Relaxed surfaces of Ca2BiO4 (Pbam)

Miller indices refer to the conventional cell with roughly a = 5.9 Å, b = 10.1 Å, c = 3.5 Å. A slab's termination, or an adsorbate's site, needn't be the most stable one. Unless it was free, the lattice is the bulk crystal's, which may come from another functional.

A (130) slab (8 Bi, 16 Ca and 32 O atoms), relaxed in r2SCAN:
56
Lattice="3.4485 0 0 0 20.1477 0 0 0 26.3705" pbc="T T F"
O 0 14.2 8.024
O 1.724 16.94 8.019
O 1.724 20.003 8.314
Ca 0 18.401 8.443
Ca 0 1.229 8.85
Bi 1.724 5.054 8.756
O 1.724 10.398 8.937
O 0 3.54 8.964
Bi 1.724 15.181 8.96
Ca 0 8.867 9.126
Ca 0 12.119 9.112
O 0 6.649 9.191
O 1.724 13.44 10.166
O 0 15.915 10.194
O 1.724 1.783 10.662
O 0 19.333 10.815
O 1.724 4.928 10.889
Ca 0 3.309 11.296
Ca 0 6.455 11.519
O 0 8.732 11.452
Bi 1.724 10.353 11.712
Bi 1.724 0.116 11.847
Ca 0 14.028 11.85
O 0 11.793 12.118
Ca 0 17.16 12.218
O 1.724 15.59 12.547
O 0 1.013 12.943
O 1.724 18.633 13.111
O 1.724 6.951 13.26
O 0 4.424 13.428
O 1.724 9.994 13.824
Ca 0 8.424 14.152
O 0 13.792 14.253
Bi 1.724 5.32 14.523
Ca 0 11.556 14.521
Bi 1.724 15.231 14.659
O 0 16.852 14.918
Ca 0 19.129 14.852
Ca 0 2.128 15.075
O 1.724 0.508 15.482
O 0 6.252 15.556
O 1.724 3.654 15.708
O 0 9.669 16.176
O 1.724 12.144 16.204
Ca 0 16.717 17.244
O 0 18.936 17.18
Ca 0 13.465 17.259
O 0 1.897 17.406
Bi 1.724 10.403 17.411
O 1.724 15.186 17.433
Ca 0 4.208 17.521
Bi 1.724 0.383 17.614
Ca 0 7.183 17.927
O 1.724 5.581 18.056
O 0 11.384 18.347
O 1.724 8.644 18.351

A (011) slab (8 Bi, 16 Ca and 32 O atoms), relaxed in r2SCAN with the first 20 atoms held:
56
Lattice="5.8417 0 0 0 10.521 0 0 0 27.7594" pbc="T T F"
O 1.41 8.676 11.58
Ca 3.323 9.963 12.027
O 3.775 4.926 12.104
O 0.854 5.769 12.397
Ca 0.402 0.732 12.474
O 4.331 2.019 12.921
Bi 0 7.695 13.065
O 1.511 2.85 13.209
Ca 5.44 4.138 13.656
O 4.988 9.621 13.733
O 2.067 10.464 14.026
Ca 2.519 5.427 14.103
O 4.432 6.715 14.55
Bi 2.921 1.87 14.694
O 1.41 7.546 14.838
Ca 3.323 8.833 15.285
O 3.775 3.796 15.362
O 0.854 4.639 15.655
Ca 0.402 10.123 15.732
O 4.331 0.889 16.179
O 2.072 2.004 7.785
Ca 2.616 7.678 8.01
Bi 2.805 3.967 8.109
O 4.317 8.985 8.377
O 1.444 9.634 8.6
Ca 3.221 0.439 8.853
O 3.555 5.947 9.042
Ca 0.458 1.8 9.247
O 4.327 3.071 9.336
O 0.828 6.97 9.34
O 1.444 3.936 9.81
Bi 5.821 8.815 9.76
Ca 5.377 5.265 10.203
O 5.055 0.144 10.515
O 2.057 1.034 10.843
Ca 2.521 6.542 10.951
O 4.489 7.887 11.331
Bi 2.919 3.004 11.39
O 1.568 1.678 16.428
Bi 5.84 6.561 16.369
Ca 5.442 3.023 16.809
O 4.978 8.531 16.916
O 2.134 9.42 17.244
Ca 2.456 4.3 17.556
O 4.364 5.629 17.95
Bi 2.9 0.75 17.999
O 3.749 2.595 18.42
O 1.406 6.494 18.423
Ca 3.378 7.765 18.512
O 0.634 3.618 18.717
Ca 0.3 9.126 18.907
O 4.365 10.452 19.159
O 1.396 0.58 19.382
Ca 5.536 1.887 19.75
Bi 5.726 5.598 19.651
O 4.993 7.561 19.974

A (221) slab (12 Bi, 24 Ca and 48 O atoms), relaxed in r2SCAN with the first 28 atoms held:
84
Lattice="9.0384 0 0 -3.7756 10.8936 0 0 0 26.3983" pbc="T T F"
Ca 7.291 2.657 11.623
O 4.9 2.936 11.577
O 0.38 3.751 11.942
O 3.943 0.045 11.967
O 6.64 5.46 12.038
Bi 1.716 0.431 12.182
Ca 2.772 3.902 12.182
Bi -0.171 5.877 12.182
Ca 5.923 7.852 12.183
O 2.055 6.295 12.327
O 8.528 0.816 12.398
O -0.723 8.004 12.422
Ca 1.404 9.098 12.742
O 3.796 8.818 12.787
O 2.268 2.024 13.611
Ca 4.66 1.745 13.657
O 6.787 2.839 13.976
O -2.464 10.027 14.001
O 4.009 4.548 14.071
Ca 0.141 2.99 14.215
Bi 6.236 4.965 14.216
Ca 3.292 6.94 14.217
Bi 4.348 10.412 14.216
O -0.576 5.383 14.361
O 2.121 10.798 14.431
O 5.684 7.092 14.456
O 1.165 7.906 14.821
Ca -1.227 8.186 14.775
O 0.882 4.512 7.663
Ca 3.061 4.791 7.672
O 5.502 5.529 7.927
Bi 5.142 7.64 7.9
O 2.586 7.192 8.144
Ca -0.916 5.727 8.175
Bi 7.177 2.123 8.277
Ca 2.12 9.525 8.309
O -1.87 8.074 8.437
O 4.318 9.739 8.46
O 4.588 2.807 8.646
Ca -2.542 10.619 8.653
O -0.004 10.639 8.92
O -0.043 1.491 9.006
O 7.45 3.787 9.513
Ca 0.852 3.469 9.609
O 6.382 0.921 9.929
Ca 5.342 4.748 10.026
O 2.927 4.805 9.999
Bi 4.282 1.412 10.116
O 0.313 6.433 10.058
Bi 2.48 6.824 10.198
O 4.584 7.243 10.225
Ca -0.55 8.731 10.184
O 1.911 8.833 10.469
O 2.289 1.878 10.571
Ca 4.066 10.07 10.703
O -2.626 9.742 10.792
O -0.349 1.101 15.606
Ca 1.998 0.773 15.695
O 3.776 8.965 15.828
O 4.153 2.01 15.93
Ca 6.614 2.112 16.214
O 1.48 3.6 16.173
Bi 3.584 4.019 16.201
O 5.751 4.41 16.34
Bi 1.783 9.431 16.282
O 3.137 6.038 16.399
Ca 0.722 6.095 16.373
O -0.318 9.922 16.469
Ca 5.212 7.374 16.789
O -1.386 7.056 16.886
O -2.931 9.352 17.393
O 6.068 0.204 17.478
Ca 8.606 0.224 17.746
O 1.476 8.036 17.752
O 1.746 1.104 17.939
O 7.934 2.769 17.961
Ca 3.944 1.318 18.089
Bi -1.113 8.72 18.121
Ca 6.98 5.116 18.223
O 3.478 3.65 18.254
Bi 0.922 3.203 18.498
O 0.562 5.314 18.471
Ca 3.003 6.052 18.727
O 5.182 6.331 18.735

A (111) slab (8 Bi, 16 Ca and 32 O atoms), relaxed in r2SCAN with the first 24 atoms held:
56
Lattice="6.7836 0 0 1.753 10.3739 0 0 0 25.555" pbc="T T F"
Ca 7.2 6.58 10.643
O 6.245 8.89 10.745
Ca 3.624 1.276 11.035
O 4.889 6.171 11.187
Bi 6.669 3.062 11.355
Bi 4.154 8.249 11.355
O 3.419 10.326 11.523
Ca 2.931 4.847 11.675
O 2.063 7.607 11.965
Ca 7.892 9.917 12.067
O 4.579 3.263 12.217
O 7.405 4.891 12.354
O 4.181 0.382 13.201
O 7.007 2.01 13.338
Ca 5.447 5.73 13.488
O 4.492 8.04 13.59
Ca 1.871 0.426 13.88
O 3.136 5.321 14.032
Bi 4.916 2.212 14.2
Bi 2.401 7.399 14.2
O 1.666 9.476 14.368
Ca 1.178 3.997 14.52
O 7.094 6.757 14.81
Ca 6.139 9.067 14.912
O 0.679 2.095 7.803
O 3.746 3.761 7.958
Ca 1.944 7.49 8.161
Ca 5.251 2.142 8.293
Bi 1.672 3.881 8.321
Bi 5.914 9.105 8.336
O 7.97 9.565 8.289
O 6.575 6.946 8.497
O 3.514 0.721 8.912
Ca 4.678 5.613 8.929
Ca 1.161 0.417 9.131
O 3.771 8.344 9.295
O 2.369 5.795 9.632
O 6.16 4.095 9.676
O 5.969 1.309 10.536
O 1.868 2.9 10.538
O 2.934 2.374 15.017
O 5.617 3.964 15.019
O 5.425 1.178 15.879
O 4.186 9.852 15.923
O 2.784 7.303 16.26
Ca 3.641 4.856 16.424
O 1.288 4.553 16.643
Ca 1.877 10.034 16.626
O 6.764 8.701 17.058
Bi 3.13 1.393 17.234
Bi 7.425 6.542 17.219
Ca 6.335 3.132 17.262
O 5.369 6.082 17.266
Ca 4.611 8.157 17.394
O 1.056 1.512 17.597
O 4.124 3.179 17.752
